Relaxed surfaces of BiPd5 (C2/m)

Miller indices refer to the conventional cell with roughly a = 4.9 Å, b = 8.5 Å, c = 4.9 Å, beta = 109.5°. A slab's termination, or an adsorbate's site, needn't be the most stable one. Unless it was free, the lattice is the bulk crystal's, which may come from another functional.

A (13-1) slab (5 Bi and 25 Pd atoms), relaxed in r2SCAN:
30
Lattice="5.6824 0 0 1.3546 7.3858 0 0 0 23.8944" pbc="T T F"
Bi 5.666 0.051 7.213
Pd 2.829 0.035 7.35
Pd 4.189 2.508 7.286
Pd 2.773 4.929 7.282
Pd 5.625 4.926 7.306
Pd 1.388 2.519 7.365
Pd 2.833 1.704 9.629
Pd 5.668 1.718 9.612
Pd 1.39 4.178 9.642
Bi 4.224 4.182 9.583
Pd 2.761 6.641 9.579
Pd 5.63 6.679 9.622
Bi 1.443 0.949 11.947
Pd 4.284 0.949 11.947
Pd 1.388 5.851 11.898
Pd 4.24 5.882 11.937
Pd 2.852 3.432 11.996
Pd 5.682 3.402 11.957
Pd 0.052 0.193 14.265
Pd 2.9 0.18 14.283
Pd 1.479 2.643 14.316
Pd 4.293 2.604 14.272
Pd 2.85 5.106 14.253
Bi 5.699 5.101 14.312
Pd 5.738 1.863 16.544
Pd 2.851 6.764 16.53
Pd 1.467 4.355 16.612
Pd 4.297 4.358 16.588
Pd 5.734 6.776 16.609
Bi 2.901 1.847 16.681

A (001) slab (3 Bi and 15 Pd atoms), relaxed in r2SCAN with the first 6 atoms held:
18
Lattice="4.9165 0 0 -2.4582 4.3466 0 0 0 25.9625" pbc="T T F"
Bi 3.335 0 11.831
Pd 0.876 1.439 11.831
Pd -1.582 2.908 11.831
Pd 0.086 0 14.132
Pd 2.544 1.488 14.132
Pd 0.086 2.859 14.132
Bi 0.002 0 7.187
Pd 2.471 1.445 7.298
Pd 0.013 2.902 7.298
Pd 1.655 0 9.523
Pd -0.779 1.466 9.534
Pd 1.679 2.881 9.534
Pd -0.705 1.44 16.408
Pd 1.753 2.907 16.408
Bi 1.765 0 16.495
Pd 3.447 0 18.716
Pd 0.943 1.479 18.697
Pd -1.516 2.867 18.697

A (131) slab (6 Bi and 30 Pd atoms), relaxed in r2SCAN:
36
Lattice="6.3899 0 0 2.4216 7.585 0 0 0 24.658" pbc="T T F"
Bi 5.661 4.449 7.203
Pd 0.685 1.951 7.326
Pd 1.856 5.63 7.343
Pd 4.401 6.982 7.333
Pd 4.449 0.649 7.366
Pd 3.177 3.155 7.385
Bi 6.361 0.019 9.228
Pd 2.56 1.271 9.311
Pd 5.09 2.573 9.286
Pd 7.58 3.795 9.306
Pd 3.741 5.051 9.314
Pd 6.223 6.294 9.314
Pd 4.419 0.634 11.324
Pd 6.924 1.901 11.342
Bi 3.104 3.162 11.327
Pd 5.657 4.415 11.314
Pd 8.164 5.696 11.293
Pd 4.297 6.953 11.302
Pd 2.447 1.254 13.334
Pd 3.63 5.058 13.344
Bi 6.184 6.311 13.331
Pd 8.754 7.572 13.316
Pd 4.99 2.52 13.356
Pd 7.514 3.777 13.365
Pd 4.306 0.617 15.347
Pd 3.065 3.179 15.344
Pd 5.547 4.422 15.344
Bi 6.895 1.869 15.43
Pd 8.098 5.678 15.352
Pd 4.198 6.9 15.372
Pd 2.417 1.239 17.292
Pd 4.887 2.491 17.325
Pd 7.432 3.843 17.315
Pd 6.111 6.318 17.273
Pd 8.603 7.522 17.332
Bi 3.627 5.024 17.455

A (110) slab (8 Bi and 40 Pd atoms), relaxed in r2SCAN:
48
Lattice="6.3899 0 0 -0.1979 7.5064 0 0 0 30.8594" pbc="T T F"
Bi -0.115 7.415 7.396
Pd 2.544 0.954 8.116
Pd 5.7 4.754 8.1
Pd 5.065 2.061 8.568
Pd 1.791 5.794 8.647
Pd 1.251 3.163 9.223
Pd 4.302 6.887 9.256
Pd 3.721 4.204 9.864
Pd 0.627 0.506 10.024
Pd 3.173 1.582 10.664
Pd 6.243 5.335 10.701
Bi 5.729 2.649 11.261
Bi 2.426 6.347 11.328
Pd 1.894 3.664 12.023
Pd 4.97 7.435 12.051
Pd 1.309 0.994 12.723
Pd 4.389 4.741 12.702
Pd 3.838 2.07 13.385
Pd 0.54 5.822 13.397
Pd -0.029 3.136 14.044
Pd 3.069 6.887 14.059
Pd 5.78 0.465 14.732
Pd 2.479 4.209 14.737
Bi 1.952 1.51 15.441
Bi 5.035 5.25 15.419
Pd 4.508 2.551 16.123
Pd 1.207 6.295 16.127
Pd 0.626 3.625 16.815
Pd 3.719 7.379 16.8
Pd 0.056 0.938 17.462
Pd 3.148 4.691 17.474
Pd 5.677 5.766 18.136
Pd 2.598 2.02 18.158
Pd 5.093 3.096 18.837
Pd 1.819 6.832 18.808
Bi 4.56 0.413 19.531
Bi 1.257 4.112 19.598
Pd 0.743 1.425 20.159
Pd 3.814 5.178 20.195
Pd -0.031 6.255 20.836
Pd 3.265 2.556 20.995
Pd 5.736 3.598 21.636
Pd 2.486 7.38 21.604
Pd 5.195 0.967 22.212
Pd 1.921 4.699 22.292
Pd 4.443 5.806 22.744
Pd 1.287 2.006 22.76
Bi 0.514 6.852 23.463

A (11-1) slab (4 Bi and 20 Pd atoms), relaxed in r2SCAN:
24
Lattice="4.9936 0 0 1.6416 5.4401 0 0 0 27.7395" pbc="T T F"
Pd 3.348 2 7.445
Pd 4.17 4.639 7.387
Bi 0.045 0.007 8.294
Pd 0.866 2.736 8.473
Pd 2.45 0.748 9.708
Pd 3.308 3.488 9.736
Pd 4.955 1.484 10.796
Pd 5.749 4.263 10.841
Bi 2.402 2.279 12.08
Pd 3.237 5.012 12.096
Pd 4.108 0.312 13.228
Pd 4.883 3.046 13.237
Pd 1.512 1.098 14.511
Pd 2.378 3.805 14.502
Pd 4.024 1.838 15.643
Bi 4.859 4.571 15.659
Pd 1.512 2.587 16.898
Pd 2.306 5.366 16.944
Pd 3.169 0.662 18.032
Pd 3.953 3.362 18.003
Pd 1.401 4.114 19.266
Bi 0.58 1.403 19.446
Pd 3.912 4.85 20.295
Pd 3.09 2.212 20.353

A (10-1) slab (6 Bi and 30 Pd atoms), relaxed in r2SCAN:
36
Lattice="5.6824 0 0 0 8.6933 0 0 0 24.4122" pbc="T T F"
Bi 0.016 0 7.175
Pd 2.878 2.863 7.328
Pd 5.652 2.894 7.288
Pd 2.878 5.83 7.328
Pd 5.652 5.8 7.288
Pd 2.863 0 7.351
Pd 1.419 1.421 9.23
Pd 4.302 1.46 9.246
Bi 1.462 4.347 9.156
Pd 4.302 7.233 9.246
Pd 1.419 7.272 9.23
Pd 4.319 4.347 9.253
Pd 0.055 0 11.243
Bi 2.891 0 11.208
Pd 0.047 2.86 11.212
Pd 2.878 2.909 11.205
Pd 0.047 5.833 11.212
Pd 2.878 5.784 11.205
Pd 4.335 1.438 13.207
Pd 1.484 1.487 13.2
Pd 1.476 4.347 13.169
Bi 4.322 4.347 13.204
Pd 1.484 7.207 13.2
Pd 4.335 7.256 13.207
Pd 2.894 0 15.159
Pd 0.112 2.925 15.183
Pd 2.911 2.886 15.166
Pd 0.112 5.768 15.183
Pd 2.911 5.807 15.166
Bi 0.069 0 15.256
Pd 1.561 1.453 17.124
Pd 4.335 1.484 17.084
Pd 4.351 4.347 17.061
Pd 1.561 7.24 17.124
Pd 4.335 7.209 17.084
Bi 1.515 4.347 17.237

A (010) slab (8 Bi and 40 Pd atoms), relaxed in r2SCAN:
48
Lattice="5.6824 0 0 -0.0881 7.9618 0 0 0 31.8466" pbc="T T F"
Bi 4.24 1.99 7.382
Pd 1.399 1.99 7.51
Pd 2.791 4.014 8.691
Pd -0.082 7.929 8.691
Pd 2.833 0.007 8.784
Pd -0.036 3.974 8.784
Pd 1.355 5.971 10.04
Pd 4.196 5.971 10.013
Pd 1.399 1.99 10.23
Pd 4.24 1.99 10.166
Bi 2.79 4.01 11.556
Pd 5.613 4.014 11.591
Bi -0.081 7.932 11.556
Pd 2.778 7.929 11.591
Pd 4.24 1.99 13.022
Pd 1.355 5.971 13.002
Pd 1.399 1.99 13.084
Pd 4.196 5.971 13.08
Pd 2.847 0.001 14.443
Pd 5.632 3.98 14.443
Pd 0.004 0.002 14.483
Pd 2.793 3.979 14.483
Pd 1.399 1.99 15.922
Bi 4.24 1.99 15.936
Bi 1.355 5.971 15.91
Pd 4.196 5.971 15.925
Pd -0.038 3.982 17.403
Pd 2.801 3.983 17.364
Pd 2.747 7.96 17.403
Pd 5.591 7.96 17.364
Pd 1.399 1.99 18.767
Pd 4.24 1.99 18.844
Pd 1.355 5.971 18.825
Pd 4.196 5.971 18.763
Pd 2.816 0.033 20.255
Bi 5.675 0.03 20.291
Pd -0.019 3.948 20.255
Bi 2.804 3.951 20.291
Pd 4.196 5.971 21.616
Pd 1.355 5.971 21.681
Pd 1.399 1.99 21.834
Pd 4.24 1.99 21.806
Pd 5.63 3.988 23.063
Pd 2.761 7.955 23.063
Pd 5.677 0.033 23.155
Pd 2.803 3.948 23.155
Pd 4.196 5.971 24.336
Bi 1.355 5.971 24.465

A (13-2) slab (12 Bi and 60 Pd atoms), relaxed in r2SCAN:
72
Lattice="8.5604 0 0 -2.904 12.4455 0 0 0 25.5475" pbc="T T F"
Bi 4.308 1.702 7.321
Pd 1.435 1.799 7.389
Pd 7.18 1.798 7.4
Pd 2.86 3.977 8.233
Pd 5.702 3.927 8.269
Pd 0.029 3.957 8.287
Pd -1.395 10.143 8.324
Pd 4.226 10.115 8.342
Pd 1.421 10.132 8.369
Pd 2.902 0.014 9.017
Pd 5.747 0.01 9.046
Bi -1.407 6.236 8.997
Bi -2.878 12.38 8.954
Pd 1.473 6.225 9.078
Pd 4.287 6.223 9.073
Pd 0 8.4 9.98
Pd 2.88 8.394 10.001
Pd 5.698 8.455 9.953
Pd 4.341 2.233 10.061
Pd 1.448 2.253 10.065
Pd 7.166 2.264 10.088
Bi 2.886 4.549 10.923
Pd 5.74 4.576 10.933
Pd -1.392 10.742 10.949
Pd 0.029 4.574 10.954
Bi 1.445 10.763 10.953
Pd 4.297 10.753 10.979
Pd 0.08 0.539 11.833
Pd 2.904 0.607 11.816
Pd 1.446 6.831 11.839
Pd 4.321 6.812 11.847
Pd 5.772 0.571 11.877
Pd -1.383 6.789 11.852
Pd 1.484 2.867 12.779
Pd 4.352 2.867 12.797
Bi 7.197 2.884 12.778
Pd 0.031 9.078 12.751
Pd 2.899 9.078 12.769
Bi 5.746 9.061 12.77
Pd 0.062 5.133 13.701
Pd 2.937 5.114 13.709
Pd 5.766 5.156 13.696
Pd 1.479 11.338 13.732
Pd -1.389 11.374 13.671
Pd 4.303 11.406 13.715
Pd 0.086 1.192 14.569
Bi 2.938 1.182 14.595
Pd 5.775 1.203 14.598
Pd -1.357 7.369 14.614
Bi 1.497 7.396 14.624
Pd 4.354 7.371 14.593
Pd 1.503 3.551 15.547
Pd 0.041 9.712 15.486
Pd 2.935 9.692 15.482
Pd 5.777 9.682 15.46
Pd 4.383 3.545 15.568
Pd 7.246 3.49 15.594
Pd 0.096 5.722 16.475
Pd 2.91 5.72 16.469
Pd -1.364 11.935 16.502
Pd 1.481 11.931 16.53
Bi 5.79 5.709 16.55
Bi 4.357 12.011 16.594
Pd 0.157 1.83 17.206
Pd 2.962 1.813 17.179
Pd 5.778 1.802 17.223
Pd -1.319 8.018 17.279
Pd 1.523 7.968 17.315
Pd 4.354 7.988 17.26
Pd 5.763 10.147 18.148
Pd 2.948 10.146 18.159
Bi 0.075 10.243 18.226

A (132) slab (14 Bi and 70 Pd atoms), relaxed in r2SCAN:
84
Lattice="8.5604 0 0 -2.5469 14.8004 0 0 0 25.3355" pbc="T T F"
Pd -1.164 12.778 7.439
Pd 4.572 12.777 7.44
Bi 1.734 12.869 7.355
Pd 1.579 10.191 8.115
Pd 4.532 10.156 8.143
Pd 0.071 2.818 8.232
Pd 2.891 2.782 8.217
Pd 5.803 2.804 8.205
Pd -1.216 10.157 8.162
Bi 0.019 0.086 8.646
Bi -1.263 7.437 8.666
Pd 2.861 0.007 8.784
Pd 5.729 0.02 8.794
Pd 1.559 7.414 8.815
Pd 4.433 7.406 8.818
Pd 1.522 4.753 9.539
Pd 4.353 4.774 9.527
Pd 7.185 4.771 9.505
Pd 0.269 12.106 9.646
Pd 5.96 12.041 9.669
Pd 3.129 12.128 9.667
Bi 4.349 1.951 10.332
Bi 3.068 9.339 10.299
Pd 7.214 1.94 10.396
Pd 1.47 1.952 10.414
Pd 5.948 9.306 10.366
Pd 0.206 9.36 10.384
Pd 2.955 6.602 11.072
Pd 5.844 6.642 11.064
Pd 0.121 6.688 11.088
Pd 1.71 14.025 11.137
Pd 4.598 14.045 11.111
Pd -1.143 14.072 11.106
Pd 2.954 3.901 11.877
Pd 5.801 3.931 11.869
Bi 0.097 3.952 11.85
Pd 1.689 11.291 11.922
Bi -1.17 11.306 11.956
Pd 4.54 11.293 11.954
Pd 0.02 1.157 12.667
Pd 2.888 1.188 12.668
Pd 5.757 1.219 12.669
Pd -1.252 8.575 12.678
Pd 1.615 8.588 12.668
Pd 4.482 8.602 12.658
Pd 1.541 5.886 13.413
Bi 4.4 5.871 13.379
Pd 7.25 5.883 13.381
Bi 3.133 13.225 13.485
Pd 5.99 13.245 13.466
Pd 0.276 13.276 13.459
Pd 4.373 3.105 14.23
Pd 7.192 3.131 14.224
Pd 1.52 3.152 14.199
Pd 3.109 10.489 14.248
Pd 5.946 10.534 14.272
Pd 0.275 10.574 14.263
Pd 4.307 0.424 14.922
Pd 7.123 0.436 14.939
Bi 1.428 0.425 15.003
Bi 0.162 7.837 15.036
Pd 3.024 7.816 14.951
Pd 5.843 7.871 14.97
Pd 0.101 5.048 15.669
Pd 2.961 5.071 15.69
Pd 5.831 5.135 15.666
Pd -1.123 12.403 15.809
Pd 1.708 12.424 15.797
Pd 4.605 12.406 15.83
Pd 0.048 2.356 16.542
Pd -1.203 9.771 16.517
Pd 1.671 9.762 16.521
Pd 2.916 2.369 16.551
Bi 5.758 2.29 16.69
Bi 4.493 9.74 16.67
Pd 0.339 14.394 17.118
Pd 3.159 14.358 17.103
Pd 5.987 14.372 17.131
Pd 1.651 6.986 17.221
Pd 4.446 7.019 17.174
Pd 7.258 7.02 17.193
Pd 4.394 4.398 17.897
Pd 7.218 4.4 17.895
Bi 1.496 4.308 17.98

A (13-3) slab (8 Bi and 40 Pd atoms), relaxed in r2SCAN:
48
Lattice="8.5604 0 0 2.7835 8.1162 0 0 0 24.4045" pbc="T T F"
Bi 4.191 2.075 7.28
Pd 1.317 2.007 7.36
Pd 7.058 1.986 7.36
Pd 4.166 6.193 7.446
Pd 6.976 6.185 7.406
Pd 9.908 6.219 7.433
Bi 8.461 4.135 8.508
Pd 2.797 0.122 8.649
Pd 2.739 4.091 8.625
Pd 5.59 4.073 8.584
Pd 5.627 0.064 8.655
Pd 8.477 0.1 8.719
Pd 1.325 2.113 10.105
Pd 7.029 2.126 10.084
Pd 4.149 2.155 10.094
Bi 4.118 6.156 10.113
Pd 6.955 6.183 10.097
Pd 9.83 6.181 10.148
Pd 8.397 4.201 11.444
Pd 2.749 0.106 11.484
Bi 5.593 0.131 11.5
Pd 8.441 0.105 11.531
Pd 5.572 4.139 11.451
Pd 2.697 4.178 11.514
Bi 1.279 2.146 12.904
Pd 4.123 2.17 12.92
Pd 6.991 2.171 12.874
Pd 6.958 6.214 12.891
Pd 9.819 6.192 12.961
Pd 4.084 6.253 12.953
Pd 2.723 0.121 14.31
Pd 8.403 0.15 14.32
Pd 5.547 0.164 14.3
Pd 2.7 4.209 14.307
Bi 5.538 4.236 14.292
Pd 8.386 4.211 14.257
Pd 1.245 2.212 15.749
Pd 6.955 2.176 15.686
Pd 4.075 2.154 15.755
Pd 4.065 6.319 15.821
Pd 6.916 6.301 15.779
Bi 9.755 6.258 15.896
Pd 5.555 0.27 17.044
Pd 8.374 0.29 17.044
Pd 2.68 4.208 16.999
Pd 5.489 4.199 16.958
Pd 8.307 4.174 16.972
Bi 2.681 0.201 17.125

A (130) slab (10 Bi and 50 Pd atoms), relaxed in r2SCAN:
60
Lattice="8.5604 0 0 -2.7254 9.3412 0 0 0 26.7729" pbc="T T F"
Pd 4.414 8.802 7.45
Bi 1.573 8.905 7.384
Pd -1.33 8.846 7.456
Pd 7.073 2.03 8.523
Pd 4.28 2.046 8.585
Pd 1.468 2.101 8.583
Pd 5.784 6.719 8.559
Pd 0.138 6.823 8.596
Pd 2.956 6.77 8.608
Bi -1.331 4.579 9.482
Pd 1.51 4.64 9.586
Pd 4.321 4.601 9.59
Bi 0.028 0.03 9.765
Pd 2.885 -0.001 9.805
Pd 2.972 9.309 9.808
Pd 5.746 2.538 10.93
Pd 2.88 2.562 10.923
Pd 0.054 2.575 10.973
Pd -1.268 7.228 10.97
Pd 1.552 7.178 10.981
Pd 4.405 7.216 10.965
Pd 5.847 5.07 12.013
Pd 0.111 5.078 12.092
Bi 2.992 5.073 12.083
Pd 1.462 0.443 12.238
Bi 4.329 0.446 12.25
Pd 7.166 0.441 12.227
Pd 5.855 7.624 13.328
Pd 1.526 2.979 13.386
Pd 4.41 2.975 13.415
Pd 7.202 2.983 13.358
Pd 0.163 7.65 13.386
Pd 3.032 7.676 13.445
Bi -1.277 5.513 14.523
Pd 1.589 5.515 14.534
Pd 4.445 5.517 14.545
Bi 0.059 0.885 14.69
Pd 2.941 0.88 14.681
Pd 5.765 0.889 14.76
Pd 0.172 3.397 15.85
Pd 2.998 3.384 15.8
Pd 5.866 3.421 15.843
Pd -1.226 8.122 15.792
Pd 1.594 8.072 15.803
Pd 4.481 8.084 15.808
Bi 3.024 5.929 17.008
Pd 0.166 5.959 16.968
Pd 5.914 5.99 16.964
Pd 1.542 1.319 17.187
Pd 7.291 1.357 17.183
Bi 4.382 1.379 17.291
Pd 1.583 3.857 18.19
Pd 4.539 3.929 18.249
Pd 7.332 3.912 18.188
Pd 0.188 8.477 18.177
Pd 5.93 8.53 18.165
Pd 3.102 8.581 18.214
Pd 1.656 6.453 19.317
Pd 4.472 6.498 19.323
Bi -1.247 6.394 19.389
